Relaxed structures from a DFT study of Al at the Σ9 (114)[1-10] symmetric tilt grain boundary in bcc Mo

They can include metastable forms and reference structures, such as a clean host or a free molecule. Learned potentials proposed many of the starting structures, and made any amorphous part.

A periodic cell (AlMo143), relaxed in r2SCAN with the first 20 atoms held:
144
Lattice="8.9117 0 0 0 9.4523 0 0 0 27.2938" pbc="T T T"
Mo 1.114 3.699 0.082
Mo 5.57 3.699 0.082
Mo 3.342 8.425 0.082
Mo 7.798 8.425 0.082
Mo 1.114 1.07 0.304
Mo 5.57 1.07 0.304
Mo 3.342 5.796 0.304
Mo 7.798 5.796 0.304
Mo 3.342 3.192 1.466
Mo 7.798 3.192 1.466
Mo 1.114 7.918 1.466
Mo 5.57 7.918 1.466
Mo 3.342 0.528 25.355
Mo 7.798 0.528 25.355
Mo 1.114 5.255 25.355
Mo 5.57 5.255 25.355
Mo 3.342 3.078 26.033
Mo 7.798 3.078 26.033
Mo 1.114 7.804 26.033
Mo 5.57 7.804 26.033
Mo 3.343 0.625 2.093
Mo 7.798 0.625 2.094
Mo 1.114 5.349 2.096
Mo 5.571 5.35 2.094
Mo 1.116 2.661 2.866
Mo 5.571 2.661 2.867
Mo 3.342 7.387 2.868
Mo 7.8 7.387 2.868
Mo 1.115 0.061 3.564
Mo 5.571 0.061 3.563
Mo 3.344 4.786 3.564
Mo 7.8 4.785 3.564
Mo 3.342 2.129 4.359
Mo 7.799 2.129 4.358
Mo 1.115 6.855 4.355
Mo 5.57 6.855 4.356
Mo 1.115 4.253 5.064
Mo 5.571 4.253 5.059
Mo 3.343 8.979 5.058
Mo 7.8 8.979 5.058
Mo 1.115 1.623 5.822
Mo 5.571 1.621 5.822
Mo 3.344 6.347 5.826
Mo 7.799 6.347 5.826
Mo 3.343 3.731 6.54
Mo 7.798 3.731 6.539
Mo 1.115 8.458 6.54
Mo 5.571 8.461 6.537
Mo 3.34 1.089 7.335
Mo 7.802 1.089 7.335
Mo 1.114 5.808 7.332
Mo 5.57 5.813 7.331
Mo 5.571 3.201 8.038
Mo 3.341 7.927 8.039
Mo 7.799 7.928 8.039
Mo 1.115 3.197 8.055
Mo 1.114 0.574 8.789
Mo 5.569 0.579 8.795
Mo 3.34 5.296 8.801
Mo 7.8 5.296 8.801
Mo 3.335 2.693 9.519
Mo 7.805 2.694 9.518
Mo 1.115 7.417 9.505
Mo 5.57 7.418 9.502
Mo 3.347 0.029 10.299
Mo 7.794 0.03 10.299
Mo 1.114 4.757 10.312
Mo 5.57 4.762 10.302
Mo 5.571 2.169 10.992
Mo 3.343 6.887 11.009
Mo 7.799 6.887 11.009
Mo 1.115 2.137 11.056
Mo 3.343 4.188 11.749
Mo 7.798 4.189 11.748
Mo 1.113 8.914 11.708
Mo 5.571 8.918 11.708
Mo 3.349 1.626 12.396
Mo 7.792 1.627 12.397
Mo 1.116 6.38 12.392
Mo 5.571 6.385 12.381
Mo 5.571 1.038 13.729
Al 1.114 1.057 13.738
Mo 3.347 5.771 13.735
Mo 7.796 5.771 13.735
Mo 1.114 3.727 13.843
Mo 5.568 3.668 13.874
Mo 3.247 8.461 13.964
Mo 7.89 8.46 13.962
Mo 3.351 1.543 15.091
Mo 7.788 1.543 15.091
Mo 1.114 6.268 15.113
Mo 5.57 6.308 15.099
Mo 3.349 4.117 15.714
Mo 7.789 4.117 15.713
Mo 1.114 8.837 15.734
Mo 5.57 8.847 15.74
Mo 1.114 2.062 16.436
Mo 5.57 2.082 16.506
Mo 3.343 6.8 16.496
Mo 7.797 6.8 16.496
Mo 1.114 4.672 17.192
Mo 5.569 4.673 17.187
Mo 3.348 9.401 17.201
Mo 7.791 9.4 17.201
Mo 3.337 2.605 17.983
Mo 7.804 2.606 17.982
Mo 1.114 7.32 17.997
Mo 5.57 7.329 17.995
Mo 1.114 0.48 18.695
Mo 5.57 0.483 18.688
Mo 3.338 5.202 18.688
Mo 7.801 5.202 18.688
Mo 1.114 3.099 19.436
Mo 5.571 3.105 19.451
Mo 3.341 7.832 19.455
Mo 7.799 7.832 19.455
Mo 3.339 0.996 20.167
Mo 7.802 0.996 20.167
Mo 1.114 5.714 20.172
Mo 5.57 5.719 20.167
Mo 3.344 3.635 20.964
Mo 7.797 3.635 20.965
Mo 1.115 8.361 20.961
Mo 5.571 8.366 20.962
Mo 1.115 1.523 21.671
Mo 5.57 1.52 21.672
Mo 3.343 6.248 21.671
Mo 7.797 6.248 21.67
Mo 1.114 4.145 22.419
Mo 5.571 4.146 22.424
Mo 3.341 8.872 22.425
Mo 7.8 8.872 22.425
Mo 3.342 2.023 23.144
Mo 7.798 2.023 23.144
Mo 1.114 6.749 23.146
Mo 5.57 6.75 23.144
Mo 3.343 4.683 23.935
Mo 7.799 4.683 23.935
Mo 1.115 9.41 23.932
Mo 5.571 9.409 23.934
Mo 1.115 2.56 24.644
Mo 5.571 2.559 24.645
Mo 3.342 7.285 24.645
Mo 7.799 7.285 24.645

A periodic cell (AlMo143), relaxed in r2SCAN with the first 20 atoms held:
144
Lattice="8.9117 0 0 0 9.4523 0 0 0 27.2938" pbc="T T T"
Mo 1.114 3.699 0.082
Mo 5.57 3.699 0.082
Mo 3.342 8.425 0.082
Mo 7.798 8.425 0.082
Mo 1.114 1.07 0.304
Mo 5.57 1.07 0.304
Mo 3.342 5.796 0.304
Mo 7.798 5.796 0.304
Mo 3.342 3.192 1.466
Mo 7.798 3.192 1.466
Mo 1.114 7.918 1.466
Mo 5.57 7.918 1.466
Mo 3.342 0.528 25.355
Mo 7.798 0.528 25.355
Mo 1.114 5.255 25.355
Mo 5.57 5.255 25.355
Mo 3.342 3.078 26.033
Mo 7.798 3.078 26.033
Mo 1.114 7.804 26.033
Mo 5.57 7.804 26.033
Mo 3.342 0.627 2.092
Mo 7.798 0.627 2.091
Mo 1.115 5.352 2.09
Mo 5.57 5.353 2.091
Mo 1.115 2.666 2.866
Mo 5.571 2.666 2.865
Mo 3.343 7.392 2.865
Mo 7.799 7.392 2.865
Mo 1.115 0.067 3.561
Mo 5.571 0.066 3.56
Mo 3.343 4.792 3.56
Mo 7.799 4.792 3.56
Mo 3.342 2.137 4.355
Mo 7.798 2.137 4.355
Mo 1.114 6.862 4.355
Mo 5.57 6.863 4.354
Mo 1.115 4.262 5.055
Mo 5.571 4.263 5.056
Mo 3.343 8.988 5.055
Mo 7.798 8.988 5.055
Mo 1.114 1.633 5.821
Mo 5.57 1.634 5.819
Mo 3.342 6.36 5.82
Mo 7.799 6.36 5.82
Mo 3.341 3.745 6.533
Mo 7.798 3.745 6.533
Mo 1.114 8.472 6.534
Mo 5.57 8.471 6.534
Mo 3.341 1.102 7.328
Mo 7.798 1.101 7.328
Mo 1.113 5.827 7.329
Mo 5.569 5.827 7.327
Mo 1.113 3.216 8.037
Mo 5.569 3.216 8.036
Mo 3.341 7.941 8.036
Mo 7.797 7.941 8.036
Mo 1.112 0.59 8.792
Mo 5.569 0.59 8.787
Mo 3.341 5.316 8.79
Mo 7.796 5.316 8.79
Mo 3.341 2.711 9.506
Mo 7.798 2.712 9.505
Mo 1.114 7.438 9.508
Mo 5.569 7.437 9.506
Mo 3.34 0.052 10.295
Mo 7.799 0.052 10.294
Mo 1.114 4.778 10.297
Mo 5.569 4.778 10.297
Mo 1.114 2.171 11.011
Mo 5.57 2.175 11.008
Mo 3.341 6.904 11.007
Mo 7.799 6.904 11.007
Mo 3.337 4.205 11.716
Mo 7.802 4.205 11.717
Mo 1.114 8.942 11.728
Mo 5.569 8.927 11.706
Mo 3.333 1.657 12.387
Mo 7.808 1.657 12.386
Mo 1.114 6.392 12.394
Mo 5.571 6.38 12.389
Mo 5.571 1.031 13.721
Mo 3.338 5.747 13.736
Mo 7.803 5.747 13.737
Mo 1.115 1.043 13.771
Mo 1.11 3.66 13.918
Mo 5.569 3.658 13.929
Mo 3.366 8.38 13.959
Mo 7.768 8.381 13.961
Mo 3.369 1.524 15.094
Mo 7.768 1.524 15.094
Mo 1.113 6.284 15.116
Mo 5.568 6.251 15.116
Mo 3.308 4.082 15.747
Mo 7.828 4.082 15.747
Mo 1.113 8.827 15.749
Mo 5.569 8.827 15.734
Al 1.113 2.099 16.466
Mo 5.568 2.062 16.506
Mo 3.345 6.797 16.504
Mo 7.792 6.797 16.504
Mo 1.112 4.711 17.233
Mo 5.567 4.666 17.198
Mo 3.317 9.414 17.201
Mo 7.82 9.413 17.201
Mo 3.362 2.601 18.007
Mo 7.775 2.602 18.007
Mo 1.113 7.313 18
Mo 5.569 7.336 17.99
Mo 1.112 0.461 18.728
Mo 5.568 0.469 18.698
Mo 3.348 5.202 18.702
Mo 7.788 5.202 18.701
Mo 1.112 3.083 19.418
Mo 5.569 3.103 19.459
Mo 3.344 7.822 19.462
Mo 7.793 7.822 19.462
Mo 3.347 0.992 20.179
Mo 7.79 0.992 20.178
Mo 1.113 5.723 20.188
Mo 5.569 5.712 20.171
Mo 3.337 3.635 20.972
Mo 7.801 3.635 20.973
Mo 1.113 8.364 20.957
Mo 5.569 8.361 20.967
Mo 1.113 1.524 21.686
Mo 5.569 1.521 21.673
Mo 3.336 6.25 21.673
Mo 7.802 6.25 21.673
Mo 1.114 4.138 22.416
Mo 5.569 4.145 22.423
Mo 3.34 8.871 22.427
Mo 7.8 8.87 22.427
Mo 3.339 2.024 23.146
Mo 7.799 2.023 23.145
Mo 5.569 6.748 23.147
Mo 1.114 6.745 23.156
Mo 3.343 4.68 23.94
Mo 7.799 4.68 23.941
Mo 1.114 9.407 23.928
Mo 5.571 9.409 23.935
Mo 3.343 7.284 24.646
Mo 7.798 7.284 24.646
Mo 1.115 2.558 24.65
Mo 5.571 2.555 24.65

A periodic cell (AlMo143), relaxed in r2SCAN with the first 20 atoms held:
144
Lattice="8.9117 0 0 0 9.4523 0 0 0 27.2938" pbc="T T T"
Mo 1.114 3.699 0.082
Mo 5.57 3.699 0.082
Mo 3.342 8.425 0.082
Mo 7.798 8.425 0.082
Mo 1.114 1.07 0.304
Mo 5.57 1.07 0.304
Mo 3.342 5.796 0.304
Mo 7.798 5.796 0.304
Mo 3.342 3.192 1.466
Mo 7.798 3.192 1.466
Mo 1.114 7.918 1.466
Mo 5.57 7.918 1.466
Mo 3.342 0.528 25.355
Mo 7.798 0.528 25.355
Mo 1.114 5.255 25.355
Mo 5.57 5.255 25.355
Mo 3.342 3.078 26.033
Mo 7.798 3.078 26.033
Mo 1.114 7.804 26.033
Mo 5.57 7.804 26.033
Mo 3.341 0.627 2.092
Mo 7.799 0.627 2.091
Mo 1.114 5.352 2.101
Mo 5.571 5.352 2.095
Mo 1.115 2.668 2.863
Mo 5.571 2.663 2.863
Mo 3.344 7.392 2.864
Mo 7.799 7.392 2.865
Mo 1.115 0.065 3.567
Mo 5.571 0.067 3.561
Mo 3.344 4.791 3.559
Mo 7.798 4.791 3.558
Mo 1.115 6.86 4.348
Mo 3.341 2.138 4.354
Mo 7.8 2.138 4.354
Mo 5.571 6.864 4.355
Mo 1.115 4.256 5.07
Mo 5.571 4.262 5.062
Mo 3.341 8.988 5.058
Mo 7.8 8.989 5.058
Mo 1.115 1.637 5.808
Mo 5.571 1.635 5.823
Mo 3.338 6.364 5.822
Mo 7.803 6.364 5.822
Mo 3.338 3.745 6.53
Mo 7.802 3.746 6.53
Mo 1.114 8.475 6.543
Mo 5.57 8.47 6.534
Mo 3.348 1.103 7.32
Mo 7.791 1.102 7.321
Mo 1.114 5.837 7.316
Mo 5.57 5.825 7.329
Mo 5.57 3.218 8.037
Mo 3.347 7.939 8.036
Mo 7.793 7.94 8.035
Mo 1.113 3.195 8.07
Mo 1.114 0.58 8.764
Mo 5.569 0.589 8.793
Mo 3.347 5.318 8.783
Mo 7.792 5.318 8.784
Mo 3.358 2.712 9.495
Mo 7.781 2.712 9.495
Mo 1.114 7.427 9.502
Mo 5.571 7.449 9.511
Mo 3.318 0.073 10.292
Mo 7.824 0.074 10.292
Mo 1.115 4.826 10.263
Mo 5.57 4.78 10.292
Mo 5.57 2.176 11.011
Mo 3.35 6.909 11.01
Mo 7.792 6.909 11.009
Al 1.115 2.219 11.065
Mo 3.312 4.176 11.701
Mo 7.829 4.176 11.701
Mo 1.115 8.925 11.696
Mo 5.571 8.921 11.714
Mo 3.39 1.636 12.405
Mo 7.753 1.635 12.405
Mo 1.116 6.388 12.382
Mo 5.572 6.355 12.382
Mo 1.116 1.043 13.686
Mo 5.571 1.006 13.741
Mo 3.344 5.74 13.726
Mo 7.801 5.739 13.725
Mo 1.113 3.646 13.907
Mo 3.356 8.363 13.929
Mo 7.78 8.362 13.932
Mo 5.567 3.65 13.965
Mo 3.329 1.536 15.115
Mo 7.809 1.536 15.115
Mo 1.114 6.263 15.104
Mo 5.569 6.251 15.111
Mo 3.338 4.094 15.735
Mo 7.799 4.093 15.734
Mo 1.113 8.827 15.719
Mo 5.569 8.814 15.746
Mo 1.113 2.05 16.503
Mo 5.568 2.053 16.503
Mo 3.338 6.782 16.507
Mo 7.8 6.781 16.507
Mo 1.113 4.655 17.201
Mo 5.569 4.654 17.201
Mo 3.338 9.381 17.201
Mo 7.799 9.381 17.201
Mo 3.342 2.588 17.999
Mo 7.798 2.588 17.999
Mo 1.114 7.312 17.993
Mo 5.57 7.312 17.997
Mo 1.114 0.463 18.692
Mo 5.569 0.462 18.698
Mo 3.34 5.189 18.697
Mo 7.798 5.19 18.696
Mo 1.113 3.091 19.458
Mo 5.57 3.091 19.46
Mo 3.341 7.817 19.461
Mo 7.798 7.817 19.46
Mo 3.341 0.981 20.174
Mo 7.798 0.98 20.174
Mo 1.114 5.707 20.175
Mo 5.57 5.706 20.175
Mo 3.342 3.627 20.971
Mo 7.798 3.626 20.971
Mo 1.114 8.352 20.969
Mo 5.57 8.353 20.969
Mo 1.114 1.512 21.675
Mo 5.57 1.513 21.677
Mo 3.342 6.239 21.675
Mo 7.798 6.239 21.675
Mo 1.115 4.138 22.429
Mo 5.57 4.138 22.429
Mo 3.343 8.864 22.429
Mo 7.798 8.864 22.43
Mo 3.342 2.017 23.147
Mo 7.798 2.018 23.147
Mo 1.114 6.745 23.147
Mo 5.57 6.744 23.147
Mo 3.342 4.679 23.937
Mo 7.799 4.679 23.937
Mo 1.115 9.405 23.935
Mo 5.571 9.404 23.936
Mo 1.115 2.555 24.646
Mo 5.571 2.555 24.647
Mo 3.342 7.282 24.647
Mo 7.799 7.281 24.647

A periodic cell (AlMo143), relaxed in r2SCAN with the first 20 atoms held:
144
Lattice="8.9117 0 0 0 9.4523 0 0 0 27.2938" pbc="T T T"
Mo 1.114 3.699 0.082
Mo 5.57 3.699 0.082
Mo 3.342 8.425 0.082
Mo 7.798 8.425 0.082
Mo 1.114 1.07 0.304
Mo 5.57 1.07 0.304
Mo 3.342 5.796 0.304
Mo 7.798 5.796 0.304
Mo 3.342 3.192 1.466
Mo 7.798 3.192 1.466
Mo 1.114 7.918 1.466
Mo 5.57 7.918 1.466
Mo 3.342 0.528 25.355
Mo 7.798 0.528 25.355
Mo 1.114 5.255 25.355
Mo 5.57 5.255 25.355
Mo 3.342 3.078 26.033
Mo 7.798 3.078 26.033
Mo 1.114 7.804 26.033
Mo 5.57 7.804 26.033
Mo 3.342 0.625 2.089
Mo 7.798 0.625 2.089
Mo 1.114 5.351 2.089
Mo 5.57 5.351 2.088
Mo 1.115 2.661 2.863
Mo 5.571 2.661 2.862
Mo 3.343 7.387 2.861
Mo 7.799 7.387 2.861
Mo 1.115 0.061 3.557
Mo 5.571 0.06 3.559
Mo 3.343 4.787 3.558
Mo 7.799 4.786 3.558
Mo 5.57 6.855 4.35
Mo 3.342 2.129 4.351
Mo 7.798 2.129 4.351
Mo 1.114 6.855 4.351
Mo 1.115 4.253 5.05
Mo 5.57 4.253 5.05
Mo 3.343 8.979 5.051
Mo 7.799 8.979 5.051
Mo 1.115 1.621 5.816
Mo 5.571 1.623 5.815
Mo 3.342 6.349 5.814
Mo 7.798 6.349 5.813
Mo 3.341 3.732 6.528
Mo 7.799 3.732 6.528
Mo 1.113 8.458 6.527
Mo 5.57 8.46 6.529
Mo 3.342 1.086 7.322
Mo 7.796 1.086 7.323
Mo 1.113 5.812 7.324
Mo 5.569 5.815 7.324
Mo 1.113 3.197 8.023
Mo 5.568 3.201 8.027
Mo 3.338 7.928 8.027
Mo 7.8 7.927 8.027
Mo 1.113 0.576 8.786
Mo 5.568 0.573 8.781
Mo 3.341 5.299 8.777
Mo 7.797 5.299 8.778
Mo 3.344 2.694 9.497
Mo 7.795 2.694 9.496
Mo 1.113 7.419 9.495
Mo 5.569 7.42 9.501
Mo 3.341 0.032 10.291
Mo 7.797 0.031 10.291
Mo 1.113 4.757 10.287
Mo 5.569 4.761 10.295
Mo 5.57 2.149 10.991
Mo 1.113 2.163 11.009
Mo 3.345 6.886 10.988
Mo 7.795 6.886 10.989
Mo 3.367 4.193 11.697
Mo 7.772 4.193 11.698
Mo 1.114 8.898 11.705
Mo 5.57 8.92 11.716
Mo 3.34 1.63 12.388
Mo 7.801 1.63 12.389
Mo 1.115 6.345 12.378
Mo 5.57 6.377 12.391
Mo 1.115 0.926 13.735
Mo 5.57 1.015 13.729
Al 1.113 3.69 13.713
Mo 3.337 5.741 13.739
Mo 7.804 5.741 13.739
Mo 5.568 3.638 13.901
Mo 3.354 8.371 13.911
Mo 7.777 8.371 13.912
Mo 3.333 1.555 15.105
Mo 7.805 1.553 15.105
Mo 1.113 6.26 15.129
Mo 5.569 6.29 15.102
Mo 5.567 8.842 15.743
Mo 3.361 4.123 15.776
Mo 7.776 4.122 15.775
Mo 1.112 8.818 15.753
Mo 1.113 2.09 16.491
Mo 5.568 2.063 16.504
Mo 3.343 6.795 16.521
Mo 7.793 6.794 16.521
Mo 1.112 4.67 17.221
Mo 5.569 4.668 17.194
Mo 3.34 9.397 17.197
Mo 7.796 9.397 17.198
Mo 3.345 2.603 18.003
Mo 7.793 2.603 18.003
Mo 1.113 7.329 18.003
Mo 5.569 7.327 17.997
Mo 1.112 0.483 18.695
Mo 5.568 0.477 18.702
Mo 3.338 5.204 18.716
Mo 7.799 5.204 18.716
Mo 1.113 3.097 19.47
Mo 5.569 3.103 19.463
Mo 3.337 7.832 19.467
Mo 7.8 7.831 19.467
Mo 3.342 0.991 20.174
Mo 7.796 0.99 20.174
Mo 1.113 5.718 20.177
Mo 5.569 5.718 20.172
Mo 3.341 3.635 20.975
Mo 7.798 3.635 20.974
Mo 1.114 8.361 20.973
Mo 5.57 8.364 20.971
Mo 1.113 1.52 21.677
Mo 5.569 1.521 21.678
Mo 3.343 6.249 21.683
Mo 7.796 6.249 21.683
Mo 1.114 4.145 22.432
Mo 5.569 4.144 22.433
Mo 3.342 8.872 22.431
Mo 7.797 8.872 22.431
Mo 3.341 2.023 23.148
Mo 7.798 2.023 23.148
Mo 1.114 6.749 23.148
Mo 5.57 6.75 23.148
Mo 3.342 4.683 23.94
Mo 7.798 4.683 23.939
Mo 1.115 9.41 23.94
Mo 5.57 9.409 23.936
Mo 1.115 2.559 24.647
Mo 5.57 2.558 24.649
Mo 3.343 7.285 24.651
Mo 7.799 7.285 24.65

A periodic cell (AlMo143), relaxed in r2SCAN with the first 20 atoms held:
144
Lattice="8.9117 0 0 0 9.4523 0 0 0 27.2938" pbc="T T T"
Mo 1.114 3.699 0.082
Mo 5.57 3.699 0.082
Mo 3.342 8.425 0.082
Mo 7.798 8.425 0.082
Mo 1.114 1.07 0.304
Mo 5.57 1.07 0.304
Mo 3.342 5.796 0.304
Mo 7.798 5.796 0.304
Mo 3.342 3.192 1.466
Mo 7.798 3.192 1.466
Mo 1.114 7.918 1.466
Mo 5.57 7.918 1.466
Mo 3.342 0.528 25.355
Mo 7.798 0.528 25.355
Mo 1.114 5.255 25.355
Mo 5.57 5.255 25.355
Mo 3.342 3.078 26.033
Mo 7.798 3.078 26.033
Mo 1.114 7.804 26.033
Mo 5.57 7.804 26.033
Mo 3.343 0.626 2.091
Mo 7.799 0.626 2.091
Mo 1.115 5.352 2.09
Mo 5.571 5.353 2.091
Mo 1.116 2.664 2.865
Mo 5.571 2.664 2.865
Mo 3.344 7.39 2.864
Mo 7.8 7.39 2.864
Mo 1.116 0.064 3.561
Mo 5.572 0.064 3.561
Mo 3.344 4.79 3.562
Mo 7.8 4.789 3.561
Mo 3.343 2.133 4.355
Mo 7.799 2.133 4.354
Mo 1.115 6.86 4.354
Mo 5.572 6.86 4.354
Mo 1.116 4.259 5.053
Mo 5.572 4.258 5.053
Mo 3.344 8.986 5.054
Mo 7.8 8.986 5.054
Mo 1.116 1.629 5.821
Mo 5.571 1.629 5.821
Mo 3.344 6.356 5.818
Mo 7.8 6.356 5.817
Mo 3.344 3.738 6.537
Mo 7.799 3.74 6.533
Mo 1.115 8.467 6.533
Mo 5.571 8.467 6.533
Mo 3.343 1.094 7.334
Mo 7.799 1.096 7.327
Mo 1.116 5.823 7.325
Mo 5.57 5.823 7.325
Mo 1.116 3.21 8.032
Mo 5.569 3.209 8.033
Mo 3.343 7.938 8.031
Mo 7.798 7.938 8.031
Mo 1.115 0.584 8.792
Mo 5.569 0.584 8.793
Mo 3.342 5.31 8.784
Mo 7.798 5.312 8.784
Mo 3.343 2.699 9.52
Mo 7.799 2.703 9.507
Mo 1.116 7.434 9.505
Mo 5.569 7.434 9.505
Mo 3.343 0.044 10.319
Mo 7.799 0.045 10.294
Mo 1.112 4.772 10.285
Mo 5.573 4.771 10.285
Mo 1.122 2.176 11.006
Mo 5.565 2.175 11.008
Mo 3.343 6.894 10.992
Mo 7.799 6.899 11.002
Mo 3.343 4.205 11.711
Mo 7.799 4.202 11.702
Mo 1.11 8.928 11.729
Mo 5.575 8.928 11.73
Mo 3.343 1.664 12.438
Mo 7.8 1.657 12.381
Mo 1.122 6.373 12.38
Mo 5.564 6.374 12.381
Mo 1.098 1.031 13.731
Mo 5.59 1.033 13.732
Mo 3.343 5.755 13.717
Mo 7.8 5.761 13.72
Mo 3.341 8.383 13.885
Mo 7.797 8.391 13.911
Mo 1.141 3.663 14.007
Mo 5.54 3.664 14.011
Al 3.343 1.493 15.139
Mo 7.797 1.547 15.113
Mo 1.1 6.276 15.108
Mo 5.583 6.276 15.108
Mo 3.341 4.15 15.749
Mo 7.797 4.114 15.73
Mo 1.151 8.853 15.737
Mo 5.53 8.853 15.735
Mo 1.085 2.067 16.514
Mo 5.598 2.068 16.516
Mo 3.342 6.765 16.501
Mo 7.798 6.815 16.5
Mo 1.104 4.67 17.203
Mo 5.578 4.67 17.204
Mo 7.797 9.387 17.202
Mo 3.342 9.355 17.265
Mo 3.341 2.571 17.919
Mo 7.798 2.593 18.002
Mo 1.108 7.314 17.999
Mo 5.576 7.313 17.999
Mo 1.109 0.468 18.704
Mo 5.575 0.469 18.705
Mo 3.342 5.197 18.704
Mo 7.798 5.191 18.692
Mo 1.119 3.098 19.466
Mo 5.565 3.098 19.466
Mo 3.342 7.817 19.457
Mo 7.798 7.821 19.459
Mo 3.341 0.988 20.188
Mo 7.798 0.988 20.172
Mo 1.119 5.714 20.174
Mo 5.565 5.713 20.174
Mo 3.343 3.619 20.944
Mo 7.798 3.629 20.962
Mo 1.116 8.356 20.97
Mo 5.569 8.355 20.969
Mo 1.116 1.517 21.674
Mo 5.569 1.517 21.675
Mo 3.342 6.239 21.681
Mo 7.798 6.241 21.675
Mo 1.116 4.139 22.432
Mo 5.569 4.139 22.431
Mo 3.342 8.865 22.423
Mo 7.799 8.867 22.429
Mo 3.342 2.021 23.15
Mo 7.798 2.018 23.147
Mo 1.114 6.745 23.147
Mo 5.571 6.745 23.148
Mo 3.343 4.676 23.925
Mo 7.799 4.678 23.933
Mo 1.116 9.406 23.937
Mo 5.569 9.405 23.937
Mo 1.115 2.557 24.645
Mo 5.571 2.556 24.645
Mo 7.799 7.281 24.648
Mo 3.343 7.279 24.653

A periodic cell (AlMo143), relaxed in r2SCAN with the first 20 atoms held:
144
Lattice="8.9117 0 0 0 9.4523 0 0 0 27.2938" pbc="T T T"
Mo 1.114 3.699 0.082
Mo 5.57 3.699 0.082
Mo 3.342 8.425 0.082
Mo 7.798 8.425 0.082
Mo 1.114 1.07 0.304
Mo 5.57 1.07 0.304
Mo 3.342 5.796 0.304
Mo 7.798 5.796 0.304
Mo 3.342 3.192 1.466
Mo 7.798 3.192 1.466
Mo 1.114 7.918 1.466
Mo 5.57 7.918 1.466
Mo 3.342 0.528 25.355
Mo 7.798 0.528 25.355
Mo 1.114 5.255 25.355
Mo 5.57 5.255 25.355
Mo 3.342 3.078 26.033
Mo 7.798 3.078 26.033
Mo 1.114 7.804 26.033
Mo 5.57 7.804 26.033
Mo 3.343 0.623 2.094
Mo 7.798 0.623 2.092
Mo 1.115 5.348 2.089
Mo 5.571 5.348 2.09
Mo 1.116 2.658 2.865
Mo 5.571 2.658 2.866
Mo 3.344 7.381 2.857
Mo 7.8 7.383 2.861
Mo 1.117 0.055 3.561
Mo 5.571 0.055 3.56
Mo 3.343 4.78 3.57
Mo 7.8 4.781 3.562
Mo 3.344 2.124 4.351
Mo 7.799 2.121 4.353
Mo 1.115 6.847 4.352
Mo 5.571 6.847 4.352
Mo 1.117 4.243 5.05
Mo 5.571 4.243 5.052
Mo 3.344 8.97 5.058
Mo 7.8 8.972 5.051
Mo 1.116 1.614 5.821
Mo 5.571 1.614 5.821
Mo 3.344 6.334 5.811
Mo 7.8 6.34 5.817
Mo 7.8 3.723 6.537
Mo 1.117 8.447 6.533
Mo 5.57 8.447 6.532
Mo 3.343 3.712 6.554
Mo 3.344 1.082 7.312
Mo 7.799 1.078 7.327
Mo 1.12 5.803 7.329
Mo 5.567 5.803 7.329
Mo 1.12 3.191 8.029
Mo 5.567 3.191 8.03
Mo 3.343 7.906 8.032
Mo 7.799 7.915 8.029
Mo 1.107 0.557 8.78
Mo 5.579 0.558 8.779
Mo 3.343 5.286 8.787
Mo 7.799 5.283 8.786
Mo 7.8 2.683 9.492
Mo 1.108 7.397 9.504
Mo 5.58 7.397 9.504
Mo 3.343 2.649 9.575
Mo 3.345 9.418 10.208
Mo 7.8 0.018 10.298
Mo 1.117 4.749 10.298
Mo 5.57 4.747 10.298
Mo 1.089 2.143 10.988
Mo 5.601 2.143 10.988
Mo 3.345 6.843 11.005
Mo 7.8 6.897 10.996
Mo 3.344 4.178 11.731
Mo 7.8 4.193 11.71
Mo 1.149 8.928 11.736
Mo 5.54 8.927 11.736
Al 3.345 1.488 12.335
Mo 7.801 1.645 12.379
Mo 1.106 6.358 12.381
Mo 5.584 6.355 12.381
Mo 1.101 1.092 13.733
Mo 5.589 1.091 13.733
Mo 3.345 5.75 13.729
Mo 7.801 5.774 13.721
Mo 3.341 8.407 13.858
Mo 7.798 8.419 13.857
Mo 1.076 3.705 14.011
Mo 5.607 3.704 14.012
Mo 3.343 1.597 15.049
Mo 7.798 1.579 15.124
Mo 1.12 6.305 15.108
Mo 5.566 6.305 15.108
Mo 3.343 4.139 15.737
Mo 7.798 4.141 15.748
Mo 1.111 8.872 15.706
Mo 5.574 8.872 15.707
Mo 1.119 2.095 16.514
Mo 5.565 2.096 16.515
Mo 3.343 6.825 16.498
Mo 7.798 6.826 16.497
Mo 1.115 4.698 17.213
Mo 5.569 4.698 17.214
Mo 3.343 9.417 17.171
Mo 7.798 9.413 17.195
Mo 3.343 2.613 17.977
Mo 7.799 2.618 17.997
Mo 5.567 7.35 17.993
Mo 1.119 7.35 17.992
Mo 1.117 0.492 18.69
Mo 5.568 0.492 18.691
Mo 3.342 5.22 18.695
Mo 7.798 5.222 18.698
Mo 1.117 3.119 19.465
Mo 5.569 3.12 19.466
Mo 3.343 7.844 19.456
Mo 7.799 7.845 19.456
Mo 3.343 1.001 20.165
Mo 7.799 1.003 20.171
Mo 1.115 5.734 20.177
Mo 5.571 5.734 20.177
Mo 3.343 3.645 20.962
Mo 7.799 3.646 20.968
Mo 1.116 8.373 20.968
Mo 5.571 8.373 20.968
Mo 1.115 1.53 21.673
Mo 5.571 1.53 21.673
Mo 3.343 6.256 21.673
Mo 7.799 6.258 21.675
Mo 1.115 4.154 22.43
Mo 5.571 4.154 22.43
Mo 3.344 8.879 22.426
Mo 7.799 8.879 22.427
Mo 3.342 2.029 23.145
Mo 7.798 2.029 23.146
Mo 1.115 6.757 23.147
Mo 5.57 6.756 23.148
Mo 3.343 4.685 23.933
Mo 7.799 4.686 23.935
Mo 1.115 9.414 23.936
Mo 5.57 9.414 23.936
Mo 1.116 2.561 24.647
Mo 5.57 2.561 24.646
Mo 3.342 7.287 24.644
Mo 7.799 7.288 24.645
